Relaxed point defects in Mg2SnGeN4 (Pmn21)

Each is one defect in a periodic cell, named by the atoms that it adds and removes. Nearby atoms may have rearranged, and its site needn't be the most stable one. Unless it was free, the lattice is the bulk crystal's, which may come from another functional.

One interstitial Al atom (AlGe8Mg16N32Sn8, atomic moments summing to 0.7 μB), loosely relaxed in r2SCAN:
65
Lattice="6.5318 5.8556 -5.3288 6.5318 -5.8556 -5.3288 -6.5318 5.8556 -5.3288" pbc="T T T"
Mg 4.945 4.907 -13.349
Ge 3.321 7.776 -13.302
N 3.296 3.734 -12.824
N 6.541 3.908 -12.557
N 4.802 6.833 -12.602
Mg 1.7 0.719 -10.987
Sn 3.403 4.142 -10.787
Mg 11.502 0.974 -10.709
Ge 6.592 3.869 -10.685
Ge 0.017 9.717 -10.666
Mg 4.831 1.034 -10.626
Mg 8.187 0.988 -10.639
Mg 1.642 6.74 -10.607
Mg 4.937 6.824 -10.504
N 6.523 2.084 -10.084
N 0.015 7.93 -10.071
N 1.305 4.642 -9.959
N 5.188 4.835 -9.979
N 9.878 1.894 -9.858
N 3.031 2.064 -9.87
N 3.242 7.767 -9.88
Al 1.308 2.777 -9.651
Mg 4.765 -0.888 -8.061
Mg 1.651 -0.964 -7.952
Mg 8.236 -0.911 -8.043
Sn 6.579 2.012 -8.008
Mg -1.621 4.865 -7.968
Ge 3.263 7.785 -8.019
Sn 0 7.865 -7.995
Ge 3.254 1.943 -7.88
Mg 4.911 4.864 -7.946
Mg 1.565 4.909 -7.804
Sn 0.053 1.987 -7.676
N 6.485 -1.701 -7.482
N 4.769 6.851 -7.46
N 3.266 -2.15 -7.416
N 8.297 1.025 -7.371
N 4.829 1.066 -7.443
N -3.245 3.708 -7.416
N 3.238 3.756 -7.397
N -1.722 6.873 -7.387
N 1.726 6.892 -7.392
N 6.553 3.897 -7.201
N 1.87 0.921 -7.139
N -0.057 3.967 -7.031
Ge 6.313 -1.77 -5.67
N 6.657 -3.691 -5.591
Sn 3.237 -2.073 -5.354
Mg 4.89 0.998 -5.356
Sn -3.26 3.782 -5.348
Sn 3.277 3.879 -5.314
Ge -0.036 3.98 -5.203
Mg 1.656 0.949 -5.084
N 4.9 -0.997 -4.779
N 5.046 4.851 -4.763
N 1.565 -1.103 -4.733
N -4.984 4.793 -4.734
N -1.637 4.907 -4.742
N 1.566 4.89 -4.744
N 3.332 1.991 -4.585
N 0.004 2.182 -4.645
Mg 1.656 -1.066 -2.712
Ge 3.323 1.947 -2.734
Sn 0.011 2.07 -2.529
N 1.803 0.936 -2.327

One interstitial Al atom (AlGe8Mg16N32Sn8, charge +2, atomic moments summing to 0.7 μB), loosely relaxed in r2SCAN:
65
Lattice="6.5318 5.8556 -5.3288 6.5318 -5.8556 -5.3288 -6.5318 5.8556 -5.3288" pbc="T T T"
Mg 4.894 4.866 -13.425
N 3.27 3.733 -12.878
N 6.52 3.99 -12.566
N 4.584 6.743 -12.637
Sn 3.442 3.944 -10.852
Mg 1.641 0.89 -10.737
Mg 4.876 1.005 -10.67
Mg 11.499 1.008 -10.653
Ge 6.579 3.943 -10.695
Mg 8.172 1.059 -10.614
Mg 1.634 6.799 -10.619
Mg 4.867 6.821 -10.563
N 6.501 2.154 -10.098
N 0.02 7.979 -10.075
N 1.592 4.697 -9.95
N 5.07 4.862 -10.038
N 9.857 1.955 -9.881
N 0.163 2.202 -9.923
N 3.25 7.797 -9.864
N 3.153 2.069 -9.846
Al 1.67 3.035 -9.008
Mg 4.943 -0.995 -8.05
Mg 8.174 -0.956 -8.085
Mg 1.657 -0.954 -8.022
Ge 9.732 1.944 -8.014
Sn 6.582 2.052 -8.03
Mg -1.612 4.875 -7.998
Mg 4.889 4.897 -7.974
Sn -0.011 7.945 -8.002
Ge 3.289 7.881 -8.003
Ge 3.446 1.828 -7.916
Sn -0.214 1.821 -7.764
Mg 1.654 5.142 -7.689
N 1.768 1.076 -7.496
N 3.171 3.687 -7.521
N 3.307 -2.053 -7.428
N 4.937 0.961 -7.393
N 8.233 0.994 -7.406
N -3.242 3.72 -7.425
N -1.729 6.891 -7.428
N 4.818 6.915 -7.413
N 6.575 -1.947 -7.265
N 0.088 3.848 -7.342
N 1.74 7.057 -7.34
N 6.53 3.93 -7.246
Sn 3.281 -1.999 -5.355
Ge 6.476 -1.904 -5.421
Mg 1.651 0.966 -5.364
Sn -3.26 3.817 -5.355
Sn 3.279 3.838 -5.366
Ge 0.018 3.926 -5.417
Ge 6.557 3.894 -5.381
Mg 4.951 0.972 -5.298
N 1.547 4.879 -4.87
N 1.569 -1.003 -4.762
N 5.01 -1.005 -4.753
N 0.007 2.132 -4.844
N -4.983 4.822 -4.771
N -1.516 4.848 -4.821
N 5.017 4.85 -4.831
N 3.28 1.933 -4.629
Ge 3.274 1.924 -2.754
Mg 1.656 -0.976 -2.681
Sn 0.024 2.011 -2.743
N 1.745 1.019 -2.132
